Relaxed structures from a DFT study of CH2C(CH)N adsorbed on Si-terminated hexagonal MoSi2(10-11)

They can include metastable forms and reference structures, such as a clean host or a free molecule. Learned potentials proposed many of the starting structures, and made any amorphous part.

A slab (C3H3Mo18NSi42), relaxed in rev-vdW-DF2 with the first 27 atoms held:
67
Lattice="10.3614 0 0 -1.1248 10.3002 0 0 0 22.5" pbc="T T F"
Si 4.466 0.665 6
Si 9.451 2.389 6.018
Si 7.545 4.098 6
Si 2.169 5.822 6.018
Si 0.262 7.532 6
Si 5.248 9.255 6.018
Si 1.502 1.751 6.596
Si 4.58 5.184 6.596
Si 7.659 8.617 6.596
Si 7.383 1.099 7.139
Mo 5.476 2.832 7.148
Si 0.1 4.532 7.139
Mo 8.555 6.265 7.148
Si 3.179 7.965 7.139
Mo 1.273 9.699 7.148
Mo 9.818 0.487 7.717
Mo 2.536 3.92 7.717
Mo 5.614 7.354 7.717
Si 3.408 1.566 8.296
Mo 8.417 3.292 8.287
Si 6.487 4.999 8.296
Mo 1.134 6.726 8.287
Si -0.796 8.433 8.296
Mo 4.213 10.159 8.287
Si 0.491 2.657 8.839
Si 3.57 6.09 8.839
Si 6.649 9.524 8.839
Si 1.388 0.374 9.369
Si 6.373 2.079 9.407
Si 4.49 3.787 9.354
Si 9.441 5.529 9.419
Si 7.544 7.236 9.354
Si 2.152 8.973 9.426
Si 8.778 1.483 10.067
Si 4.545 8.343 10.074
Si 1.469 4.935 10.151
Mo 2.349 2.567 10.49
Si 7.403 4.241 10.508
Mo 8.496 9.427 10.46
Si 4.281 0.82 10.569
Mo 5.365 5.962 10.599
Si 0.039 7.687 10.59
Mo 2.454 7.126 11.146
Mo 6.718 0.194 11.15
Mo 9.851 3.61 11.258
Mo 5.335 2.972 11.573
Mo 8.31 6.49 11.582
Mo 1.054 9.924 11.598
Si 3.47 4.632 11.698
Si 0.283 1.219 11.791
Si 6.507 8.17 11.84
Si 7.737 2.36 12.237
Si 0.209 5.84 12.343
Si 3.463 9.326 12.264
Si 6.604 4.924 12.712
Si 8.713 0.007 12.841
Si 3.242 1.658 12.813
Si 4.513 7.162 12.778
Si 9.312 8.63 12.806
Si 1.507 3.351 12.908
N 2.748 4.601 13.331
C 1.504 6.645 13.401
C 2.624 5.895 13.79
H 1.312 7.6 13.894
C 3.818 6.461 14.457
H 4.44 5.704 14.946
H 3.609 7.316 15.113

A slab (C3H3Mo18NSi42), relaxed in rev-vdW-DF2 with the first 27 atoms held:
67
Lattice="10.3614 0 0 -1.1248 10.3002 0 0 0 22.5" pbc="T T F"
Si 4.466 0.665 6
Si 9.451 2.389 6.018
Si 7.545 4.098 6
Si 2.169 5.822 6.018
Si 0.262 7.532 6
Si 5.248 9.255 6.018
Si 1.502 1.751 6.596
Si 4.58 5.184 6.596
Si 7.659 8.617 6.596
Si 7.383 1.099 7.139
Mo 5.476 2.832 7.148
Si 0.1 4.532 7.139
Mo 8.555 6.265 7.148
Si 3.179 7.965 7.139
Mo 1.273 9.699 7.148
Mo 9.818 0.487 7.717
Mo 2.536 3.92 7.717
Mo 5.614 7.354 7.717
Si 3.408 1.566 8.296
Mo 8.417 3.292 8.287
Si 6.487 4.999 8.296
Mo 1.134 6.726 8.287
Si -0.796 8.433 8.296
Mo 4.213 10.159 8.287
Si 0.491 2.657 8.839
Si 3.57 6.09 8.839
Si 6.649 9.524 8.839
Si 1.381 0.374 9.356
Si 6.352 2.09 9.427
Si 4.465 3.801 9.371
Si 9.44 5.53 9.412
Si 7.548 7.24 9.357
Si 2.148 8.983 9.453
Si 8.76 1.481 10.082
Si 1.481 4.932 10.129
Si 4.548 8.347 10.074
Mo 2.337 2.553 10.463
Mo 5.415 5.987 10.468
Mo 8.515 9.419 10.49
Si 4.275 0.79 10.646
Si 7.348 4.261 10.562
Si 0.055 7.666 10.551
Mo 6.732 0.205 11.195
Mo 9.787 3.651 11.207
Mo 2.506 7.067 11.207
Mo 5.258 3.04 11.603
Mo 8.303 6.488 11.587
Mo 1.047 9.985 11.594
Si 0.278 1.319 11.808
Si 3.389 4.682 11.841
Si 6.413 8.145 11.814
Si 7.668 2.448 12.242
Si 0.262 5.857 12.365
Si 3.472 9.253 12.472
Si 8.766 0.054 12.849
Si 3.219 1.769 12.793
Si 1.505 3.454 12.828
Si 6.313 5.125 12.806
Si 4.613 6.846 12.791
Si 9.053 8.449 12.897
C 1.498 6.814 13.379
N 0.308 8.981 13.379
C 1.393 8.23 13.657
H 2.192 6.27 14.025
C 2.622 8.938 14.219
H 2.342 9.867 14.733
H 3.208 8.282 14.879

A slab (C3H3Mo18NSi42), relaxed in rev-vdW-DF2 with the first 27 atoms held:
67
Lattice="10.3614 0 0 -1.1248 10.3002 0 0 0 22.5" pbc="T T F"
Si 4.466 0.665 6
Si 9.451 2.389 6.018
Si 7.545 4.098 6
Si 2.169 5.822 6.018
Si 0.262 7.532 6
Si 5.248 9.255 6.018
Si 1.502 1.751 6.596
Si 4.58 5.184 6.596
Si 7.659 8.617 6.596
Si 7.383 1.099 7.139
Mo 5.476 2.832 7.148
Si 0.1 4.532 7.139
Mo 8.555 6.265 7.148
Si 3.179 7.965 7.139
Mo 1.273 9.699 7.148
Mo 9.818 0.487 7.717
Mo 2.536 3.92 7.717
Mo 5.614 7.354 7.717
Si 3.408 1.566 8.296
Mo 8.417 3.292 8.287
Si 6.487 4.999 8.296
Mo 1.134 6.726 8.287
Si -0.796 8.433 8.296
Mo 4.213 10.159 8.287
Si 0.491 2.657 8.839
Si 3.57 6.09 8.839
Si 6.649 9.524 8.839
Si 7.556 7.242 9.342
Si 1.395 0.38 9.391
Si 6.357 2.101 9.425
Si 4.482 3.799 9.357
Si 9.43 5.536 9.424
Si 2.151 8.996 9.437
Si 8.754 1.46 10.06
Si 1.453 4.921 10.14
Si 4.54 8.355 10.083
Mo 2.333 2.589 10.502
Mo 5.4 6.002 10.503
Mo 8.521 9.418 10.46
Si 4.263 0.84 10.643
Si 7.34 4.271 10.577
Si 0.075 7.682 10.643
Mo 9.755 3.566 11.13
Mo 2.501 7.069 11.107
Mo 6.708 0.185 11.151
Mo 5.275 3.042 11.61
Mo 8.307 6.495 11.569
Mo 1.061 9.932 11.645
Si 6.549 8.209 11.721
Si 0.28 1.236 11.834
Si 3.474 4.694 11.762
Si 7.671 2.396 12.215
Si 0.21 5.728 12.276
Si 3.5 9.237 12.277
Si 6.4 5.161 12.816
Si 9.339 8.579 12.842
Si 7.617 10.294 12.833
Si 3.149 1.792 12.899
Si 1.266 3.339 12.904
Si 4.617 6.945 12.881
N 3.135 5.941 13.037
C 1.091 5.067 13.834
C 2.323 5.769 14.186
H 0.376 4.913 14.657
C 2.682 6.21 15.405
H 3.634 6.714 15.575
H 2.018 6.069 16.256

A slab (C3H3Mo18NSi42), relaxed in rev-vdW-DF2 with the first 27 atoms held:
67
Lattice="10.3614 0 0 -1.1248 10.3002 0 0 0 22.5" pbc="T T F"
Si 4.466 0.665 6
Si 9.451 2.389 6.018
Si 7.545 4.098 6
Si 2.169 5.822 6.018
Si 0.262 7.532 6
Si 5.248 9.255 6.018
Si 1.502 1.751 6.596
Si 4.58 5.184 6.596
Si 7.659 8.617 6.596
Si 7.383 1.099 7.139
Mo 5.476 2.832 7.148
Si 0.1 4.532 7.139
Mo 8.555 6.265 7.148
Si 3.179 7.965 7.139
Mo 1.273 9.699 7.148
Mo 9.818 0.487 7.717
Mo 2.536 3.92 7.717
Mo 5.614 7.354 7.717
Si 3.408 1.566 8.296
Mo 8.417 3.292 8.287
Si 6.487 4.999 8.296
Mo 1.134 6.726 8.287
Si -0.796 8.433 8.296
Mo 4.213 10.159 8.287
Si 0.491 2.657 8.839
Si 3.57 6.09 8.839
Si 6.649 9.524 8.839
Si 1.39 0.369 9.36
Si 6.361 2.103 9.419
Si 4.465 3.803 9.362
Si 9.455 5.519 9.409
Si 7.564 7.226 9.365
Si 2.157 8.959 9.418
Si 8.758 1.48 10.068
Si 1.499 4.915 10.07
Si 4.555 8.353 10.129
Mo 2.34 2.557 10.463
Si 7.365 4.258 10.549
Mo 5.429 5.99 10.485
Si 0.12 7.675 10.519
Si 4.243 0.814 10.576
Mo 8.437 9.398 10.614
Mo 6.662 0.243 11.145
Mo 9.796 3.638 11.148
Mo 2.573 7.038 11.257
Mo 5.255 3.044 11.581
Mo 8.394 6.415 11.584
Mo 1.044 9.915 11.588
Si 3.363 4.64 11.81
Si 6.511 8.057 11.75
Si 0.365 1.302 11.851
Si 7.653 2.488 12.242
Si 0.447 5.796 12.242
Si 3.33 9.256 12.309
Si -0.683 8.373 12.728
Si 8.702 0.36 12.785
Si 3.196 1.742 12.816
Si 6.294 5.058 12.79
Si 1.458 3.432 12.854
Si 4.548 6.732 12.907
N 4.627 10.048 13.175
C 5.825 8.006 13.603
C 5.625 9.403 13.816
H 6.546 7.524 14.272
C 6.726 10.149 14.468
H 7.543 0.785 14.951
H 7.336 9.527 15.132

A slab (C3H3Mo18NSi42), relaxed in rev-vdW-DF2 with the first 27 atoms held:
67
Lattice="10.3614 0 0 -1.1248 10.3002 0 0 0 22.5" pbc="T T F"
Si 4.466 0.665 6
Si 9.451 2.389 6.018
Si 7.545 4.098 6
Si 2.169 5.822 6.018
Si 0.262 7.532 6
Si 5.248 9.255 6.018
Si 1.502 1.751 6.596
Si 4.58 5.184 6.596
Si 7.659 8.617 6.596
Si 7.383 1.099 7.139
Mo 5.476 2.832 7.148
Si 0.1 4.532 7.139
Mo 8.555 6.265 7.148
Si 3.179 7.965 7.139
Mo 1.273 9.699 7.148
Mo 9.818 0.487 7.717
Mo 2.536 3.92 7.717
Mo 5.614 7.354 7.717
Si 3.408 1.566 8.296
Mo 8.417 3.292 8.287
Si 6.487 4.999 8.296
Mo 1.134 6.726 8.287
Si -0.796 8.433 8.296
Mo 4.213 10.159 8.287
Si 0.491 2.657 8.839
Si 3.57 6.09 8.839
Si 6.649 9.524 8.839
Si 4.479 3.801 9.347
Si 1.382 0.387 9.372
Si 6.372 2.106 9.411
Si 9.437 5.548 9.431
Si 7.528 7.225 9.352
Si 2.14 8.957 9.43
Si 8.753 1.506 10.059
Si 1.45 4.908 10.136
Si 4.553 8.332 10.068
Si 4.283 0.815 10.506
Mo 2.394 2.551 10.458
Mo 5.439 5.969 10.488
Mo 8.478 9.423 10.492
Si 7.379 4.205 10.599
Si 0.084 7.709 10.579
Mo 6.679 0.198 11.179
Mo 9.827 3.647 11.189
Mo 2.529 7.027 11.252
Mo 5.263 3.046 11.585
Mo 8.357 6.542 11.569
Mo 1.025 9.967 11.627
Si 3.403 4.696 11.689
Si 6.421 8.149 11.804
Si -0.019 1.104 11.88
Si 3.447 9.309 12.223
Si 0.348 5.899 12.342
Si 7.606 2.335 12.432
Si 3.566 1.554 12.839
Si 1.459 2.614 12.82
Si 9.414 8.594 12.812
Si 5.98 5.011 12.904
Si 4.607 6.913 12.876
Si 7.465 10.163 12.954
N 7.685 5.383 13.29
C -0.372 4.585 13.465
C 8.563 4.444 13.678
C 8.065 3.114 14.177
H 0.236 4.062 14.218
H 8.855 2.536 14.675
H 7.171 3.187 14.813
